Relaxed structures from a DFT study of In on Si's site in free-standing monolayer MoSi2N4

They can include metastable forms and reference structures, such as a clean host or a free molecule. Learned potentials proposed many of the starting structures, and made any amorphous part.

A slab (InMo36N144Si71, charge -1), relaxed in rev-vdW-DF2:
252
Lattice="17.4158 0 0 -8.7079 15.0825 0 0 0 23" pbc="T T F"
N 1.452 0.838 7.918
N 4.35 0.839 7.913
N 7.255 0.838 7.903
N 10.161 0.838 7.903
N 13.066 0.839 7.914
N 15.964 0.838 7.918
N 2.899 3.35 7.919
N 14.517 3.35 7.92
N 0 3.352 7.918
N 5.802 3.351 7.904
N 8.708 3.351 7.898
N 11.614 3.351 7.905
N -1.45 5.862 7.914
N 1.45 5.862 7.913
N 4.352 5.863 7.904
N 7.256 5.865 7.895
N 10.16 5.865 7.895
N 13.064 5.863 7.905
N -2.902 8.377 7.903
N 0 8.376 7.908
N 2.902 8.377 7.903
N 5.805 8.379 7.897
N 8.708 8.38 7.894
N 11.611 8.379 7.897
N -4.355 10.895 7.903
N -1.452 10.893 7.904
N 1.452 10.893 7.904
N 4.355 10.895 7.903
N 7.258 10.896 7.905
N 10.158 10.896 7.904
N -5.808 13.41 7.913
N -2.905 13.408 7.907
N 0 13.407 7.905
N 2.905 13.408 7.908
N 5.808 13.41 7.914
N 8.708 13.411 7.919
Si 0 1.676 8.425
Si 2.9 1.675 8.433
Si 5.802 1.676 8.415
Si 8.708 1.676 8.407
Si 11.613 1.676 8.415
Si 14.516 1.675 8.433
Si -1.449 4.188 8.433
Si 1.449 4.188 8.433
Si 4.351 4.188 8.419
Si 7.255 4.189 8.405
Si 10.161 4.189 8.405
Si 13.065 4.188 8.419
Si -2.901 6.701 8.415
Si 0 6.7 8.422
Si 2.901 6.701 8.415
Si 5.804 6.702 8.405
Si 8.708 6.703 8.401
Si 11.612 6.702 8.405
Si -4.354 9.217 8.406
Si -1.451 9.216 8.412
Si 1.451 9.216 8.412
Si 4.354 9.217 8.406
Si 7.257 9.218 8.405
Si 10.159 9.218 8.405
Si -5.806 11.733 8.415
Si -2.904 11.732 8.412
Si 0 11.731 8.412
Si 2.904 11.732 8.412
Si 5.806 11.733 8.415
Si 8.708 11.734 8.419
Si -7.257 14.247 8.433
Si -4.357 14.246 8.422
Si -1.453 14.245 8.412
Si 1.453 14.245 8.412
Si 4.357 14.246 8.422
Si 7.257 14.247 8.433
N 8.708 1.675 10.146
N 7.255 4.191 10.145
N 10.16 4.191 10.145
N 5.806 6.702 10.144
N 8.708 6.703 10.141
N 11.61 6.702 10.144
N -4.353 9.218 10.146
N 4.353 9.218 10.146
N 7.258 9.218 10.144
N 10.158 9.217 10.144
N 0 1.676 10.16
N 2.9 1.673 10.173
N 5.802 1.676 10.154
N 11.614 1.676 10.154
N 14.516 1.673 10.173
N -1.448 4.189 10.173
N 1.448 4.189 10.173
N 4.35 4.187 10.159
N 13.066 4.187 10.159
N -2.901 6.701 10.154
N 0 6.701 10.162
N 2.901 6.701 10.154
N -1.451 9.217 10.152
N 1.451 9.217 10.152
N -5.807 11.734 10.154
N -2.903 11.732 10.152
N 0 11.731 10.152
N 2.903 11.732 10.153
N 5.807 11.734 10.154
N 8.708 11.736 10.159
N -7.256 14.248 10.172
N -4.356 14.246 10.162
N -1.452 14.244 10.152
N 1.452 14.244 10.153
N 4.356 14.246 10.162
N 7.255 14.248 10.173
Mo 0 0.009 11.42
Mo 2.903 0 11.421
Mo 5.807 0 11.402
Mo 8.708 0 11.396
Mo 11.609 0 11.402
Mo 14.513 0 11.421
Mo -1.444 2.509 11.42
Mo 1.444 2.51 11.42
Mo 4.353 2.513 11.41
Mo 7.258 2.516 11.39
Mo 10.158 2.516 11.39
Mo 13.063 2.513 11.41
Mo -2.902 5.027 11.41
Mo 0 5.028 11.421
Mo 2.902 5.027 11.41
Mo 5.805 5.027 11.394
Mo 8.708 5.029 11.388
Mo 11.611 5.027 11.394
Mo -1.452 7.542 11.401
Mo 1.452 7.542 11.401
Mo 4.356 7.541 11.39
Mo 7.258 7.541 11.388
Mo 10.158 7.541 11.388
Mo 13.059 7.541 11.39
Mo -2.903 10.055 11.395
Mo 0 10.055 11.398
Mo 2.903 10.055 11.396
Mo 5.806 10.053 11.39
Mo 8.708 10.055 11.394
Mo 11.609 10.053 11.39
Mo -7.257 12.57 11.409
Mo -4.354 12.568 11.401
Mo -1.451 12.569 11.398
Mo 1.451 12.569 11.399
Mo 4.354 12.568 11.402
Mo 7.257 12.57 11.41
N 0 1.676 12.612
N 5.82 1.68 12.64
N 8.708 1.68 12.635
N 11.596 1.68 12.64
N 4.358 4.192 12.648
N 7.259 4.192 12.635
N 10.156 4.192 12.635
N 13.057 4.192 12.649
N -2.914 6.714 12.64
N 2.914 6.713 12.64
N 5.809 6.704 12.635
N 8.708 6.703 12.634
N 11.607 6.704 12.635
N -4.358 9.215 12.635
N -1.453 9.22 12.644
N 1.453 9.22 12.644
N 4.358 9.215 12.635
N 7.257 9.213 12.635
N 10.158 9.213 12.635
N -5.802 11.716 12.639
N -2.901 11.728 12.644
N 0 11.731 12.645
N 2.901 11.728 12.644
N 5.802 11.716 12.64
N 8.708 11.726 12.648
N -1.448 14.245 12.644
N 1.448 14.245 12.645
N 2.905 1.672 12.677
N 14.511 1.671 12.677
N -1.449 4.194 12.677
N 1.449 4.194 12.677
N 0 6.713 12.654
N -7.252 14.245 12.676
N -4.346 14.24 12.654
N 4.346 14.24 12.654
N 7.252 14.245 12.677
Si 2.961 1.649 14.432
Si 14.455 1.649 14.432
Si 5.838 1.677 14.381
Si 8.708 1.678 14.377
Si 11.577 1.677 14.381
Si 4.352 4.189 14.392
Si 7.258 4.193 14.377
Si 10.158 4.193 14.378
Si 13.064 4.189 14.393
Si -1.457 4.254 14.432
Si 1.457 4.253 14.432
Si -2.921 6.731 14.381
Si 0 6.725 14.401
Si 2.92 6.731 14.38
Si 5.809 6.703 14.377
Si 8.708 6.703 14.375
Si 11.607 6.703 14.377
Si -4.356 9.216 14.377
Si -1.453 9.224 14.387
Si 1.453 9.224 14.387
Si 4.356 9.216 14.377
Si 7.259 9.214 14.377
Si 10.157 9.214 14.377
Si -5.79 11.702 14.38
Si -2.898 11.726 14.387
Si 0 11.731 14.387
Si 2.898 11.726 14.388
Si 5.79 11.702 14.381
Si 8.708 11.733 14.392
Si -7.204 14.208 14.431
Si -4.335 14.234 14.401
Si -1.445 14.243 14.388
Si 1.445 14.243 14.388
Si 4.335 14.234 14.402
Si 7.204 14.208 14.432
In 0 1.676 14.77
N 4.435 0.827 14.895
N 7.277 0.836 14.889
N 10.138 0.836 14.89
N 12.981 0.828 14.896
N 2.909 3.355 14.907
N 5.816 3.355 14.886
N 8.708 3.355 14.882
N 11.6 3.355 14.886
N 14.507 3.355 14.908
N -1.483 5.94 14.895
N 1.483 5.94 14.895
N 4.362 5.873 14.886
N 7.26 5.867 14.883
N 10.156 5.867 14.883
N 13.053 5.873 14.886
N -2.911 8.398 14.889
N 0 8.402 14.897
N 2.911 8.398 14.889
N 5.808 8.378 14.882
N 8.708 8.375 14.883
N 11.608 8.378 14.882
N -4.342 10.876 14.889
N -1.448 10.895 14.893
N 1.448 10.895 14.894
N 4.342 10.876 14.889
N 7.254 10.882 14.886
N 10.161 10.882 14.886
N -5.756 13.342 14.895
N 5.756 13.342 14.895
N -2.883 13.395 14.897
N 0 13.403 14.894
N 2.883 13.396 14.897
N 8.708 13.4 14.907
N 1.741 0.671 15.105
N 15.675 0.671 15.106
N 0 3.686 15.105

A slab (InMo36N144Si71, charge -2, net moment 1 μB), relaxed in rev-vdW-DF2:
252
Lattice="17.4158 0 0 -8.7079 15.0825 0 0 0 23" pbc="T T F"
N 1.455 0.836 7.371
N 4.353 0.838 7.382
N 7.256 0.838 7.378
N 10.16 0.838 7.378
N 13.063 0.838 7.382
N 15.961 0.836 7.371
N 0 3.356 7.37
N 2.901 3.351 7.386
N 5.803 3.351 7.379
N 8.708 3.352 7.375
N 11.613 3.351 7.379
N 14.515 3.351 7.387
N -1.451 5.864 7.383
N 1.451 5.864 7.382
N 4.353 5.864 7.379
N 7.256 5.865 7.373
N 10.16 5.865 7.373
N 13.063 5.864 7.379
N -2.902 8.378 7.378
N 0 8.378 7.38
N 2.902 8.378 7.377
N 5.805 8.379 7.375
N 8.708 8.38 7.373
N 11.611 8.379 7.375
N -4.354 10.894 7.378
N -1.451 10.893 7.378
N 1.451 10.893 7.378
N 4.354 10.894 7.378
N 7.257 10.895 7.38
N 10.158 10.895 7.38
N -5.806 13.408 7.382
N -2.904 13.407 7.38
N 0 13.407 7.378
N 2.904 13.407 7.38
N 5.806 13.408 7.382
N 8.708 13.409 7.387
Si 0 1.676 7.879
Si 2.899 1.674 7.908
Si 5.802 1.675 7.896
Si 8.708 1.675 7.89
Si 11.614 1.675 7.896
Si 14.517 1.674 7.908
Si -1.448 4.187 7.908
Si 1.448 4.187 7.908
Si 4.35 4.187 7.9
Si 7.255 4.189 7.89
Si 10.161 4.189 7.89
Si 13.066 4.187 7.9
Si -2.9 6.701 7.896
Si 0 6.7 7.9
Si 2.9 6.701 7.896
Si 5.804 6.702 7.89
Si 8.708 6.703 7.887
Si 11.612 6.702 7.89
Si -4.353 9.218 7.89
Si -1.451 9.216 7.893
Si 1.451 9.216 7.893
Si 4.353 9.218 7.89
Si 7.257 9.219 7.89
Si 10.159 9.219 7.89
Si -5.806 11.735 7.896
Si -2.903 11.732 7.893
Si 0 11.731 7.893
Si 2.903 11.732 7.893
Si 5.806 11.735 7.896
Si 8.708 11.736 7.9
Si -7.257 14.249 7.908
Si -4.357 14.246 7.9
Si -1.452 14.245 7.893
Si 1.453 14.245 7.893
Si 4.357 14.246 7.9
Si 7.257 14.249 7.908
N 0 1.676 9.604
N 2.898 1.672 9.642
N 5.802 1.675 9.632
N 8.708 1.674 9.627
N 11.614 1.675 9.632
N 14.518 1.672 9.642
N -1.446 4.188 9.642
N 1.446 4.188 9.642
N 4.349 4.187 9.636
N 7.255 4.19 9.627
N 10.161 4.19 9.627
N 13.066 4.187 9.636
N -2.9 6.701 9.632
N 0 6.703 9.637
N 2.9 6.701 9.632
N 5.805 6.702 9.627
N 8.708 6.703 9.625
N 11.611 6.702 9.627
N -4.352 9.218 9.627
N -1.45 9.218 9.631
N 1.45 9.218 9.631
N 4.352 9.218 9.627
N 7.258 9.218 9.627
N 10.158 9.218 9.627
N -5.806 11.734 9.632
N -2.902 11.732 9.631
N 0 11.731 9.631
N 2.902 11.732 9.631
N 5.806 11.734 9.632
N 8.708 11.736 9.636
N -4.355 14.245 9.636
N -1.451 14.244 9.631
N 1.451 14.244 9.631
N 4.355 14.245 9.636
N -7.255 14.25 9.642
N 7.255 14.25 9.642
Mo 0 0.031 10.888
Mo 2.9 0.001 10.891
Mo 5.805 0 10.88
Mo 8.708 0 10.876
Mo 11.611 0 10.88
Mo 14.515 0.001 10.891
Mo -1.424 2.498 10.888
Mo 1.424 2.498 10.888
Mo 4.349 2.511 10.886
Mo 7.256 2.514 10.872
Mo 10.16 2.514 10.872
Mo 13.067 2.511 10.886
Mo -2.898 5.024 10.886
Mo 0 5.025 10.892
Mo 2.898 5.024 10.886
Mo 5.802 5.026 10.876
Mo 8.708 5.027 10.872
Mo 11.614 5.026 10.876
Mo -4.354 7.541 10.872
Mo -1.451 7.541 10.88
Mo 1.451 7.541 10.88
Mo 4.354 7.541 10.872
Mo 7.257 7.541 10.871
Mo 10.159 7.541 10.871
Mo -5.805 10.056 10.872
Mo -2.902 10.055 10.876
Mo 0 10.055 10.878
Mo 2.902 10.055 10.876
Mo 5.805 10.056 10.872
Mo 8.708 10.058 10.876
Mo -7.257 12.575 10.886
Mo -4.354 12.569 10.88
Mo -1.451 12.569 10.878
Mo 1.451 12.569 10.878
Mo 4.354 12.569 10.88
Mo 7.257 12.575 10.886
N 0 1.676 12.067
N 2.892 1.67 12.144
N 5.814 1.678 12.12
N 8.708 1.678 12.118
N 11.602 1.678 12.12
N 14.523 1.67 12.144
N -1.441 4.183 12.144
N 1.441 4.184 12.144
N 4.353 4.189 12.127
N 7.258 4.19 12.118
N 10.158 4.19 12.118
N 13.063 4.189 12.127
N -2.909 6.71 12.12
N 0 6.709 12.129
N 2.909 6.709 12.12
N 5.806 6.704 12.118
N 8.708 6.703 12.117
N 11.609 6.704 12.118
N -4.356 9.216 12.118
N -1.452 9.219 12.124
N 1.452 9.219 12.124
N 4.356 9.216 12.118
N 7.257 9.216 12.117
N 10.159 9.216 12.117
N -5.803 11.722 12.12
N -2.901 11.729 12.124
N 0 11.731 12.125
N 2.901 11.729 12.124
N 5.803 11.722 12.119
N 8.708 11.732 12.127
N -4.349 14.242 12.129
N -1.449 14.244 12.124
N 1.449 14.244 12.124
N 4.349 14.242 12.129
N -7.257 14.256 12.144
N 7.256 14.256 12.143
Si 2.878 1.655 13.899
Si 5.81 1.674 13.862
Si 8.708 1.676 13.86
Si 11.605 1.674 13.862
Si 14.536 1.655 13.899
Si -1.422 4.179 13.899
Si 1.421 4.179 13.899
Si 4.339 4.181 13.872
Si 7.254 4.189 13.859
Si 10.162 4.189 13.859
Si 13.076 4.181 13.872
Si -2.904 6.709 13.862
Si 0 6.697 13.879
Si 2.904 6.709 13.862
Si 5.803 6.701 13.859
Si 8.708 6.703 13.858
Si 11.612 6.701 13.859
Si -4.354 9.217 13.859
Si -1.451 9.216 13.867
Si 1.451 9.216 13.867
Si 4.354 9.217 13.859
Si 7.258 9.22 13.859
Si 10.158 9.22 13.859
Si -5.801 11.727 13.862
Si -2.903 11.732 13.867
Si 0 11.731 13.867
Si 2.903 11.732 13.867
Si 5.801 11.727 13.862
Si 8.708 11.748 13.871
Si -4.36 14.248 13.879
Si -1.452 14.245 13.867
Si 1.452 14.245 13.867
Si 4.359 14.248 13.879
Si -7.251 14.276 13.899
Si 7.251 14.276 13.899
N 4.39 0.84 14.368
N 7.266 0.839 14.371
N 10.149 0.839 14.371
N 13.025 0.84 14.368
N 2.902 3.351 14.388
N 5.809 3.354 14.369
N 8.708 3.354 14.367
N 11.607 3.354 14.369
N 14.513 3.351 14.388
N -1.471 5.896 14.368
N 1.471 5.896 14.367
N 4.358 5.867 14.369
N 7.258 5.866 14.368
N 10.158 5.866 14.368
N 13.058 5.867 14.369
N -2.908 8.387 14.371
N 0 8.386 14.377
N 2.908 8.387 14.371
N 5.807 8.378 14.367
N 8.708 8.377 14.368
N 11.609 8.378 14.367
N -4.35 10.884 14.371
N -1.45 10.893 14.375
N 1.45 10.893 14.375
N 4.35 10.884 14.371
N 7.257 10.888 14.369
N 10.159 10.888 14.369
N -5.789 13.374 14.368
N -2.896 13.403 14.377
N 0 13.406 14.375
N 2.896 13.403 14.377
N 5.788 13.374 14.368
N 8.708 13.407 14.387
N 1.61 0.746 14.537
N 15.805 0.746 14.536
N 0 3.535 14.536
In -0.002 1.676 15.63
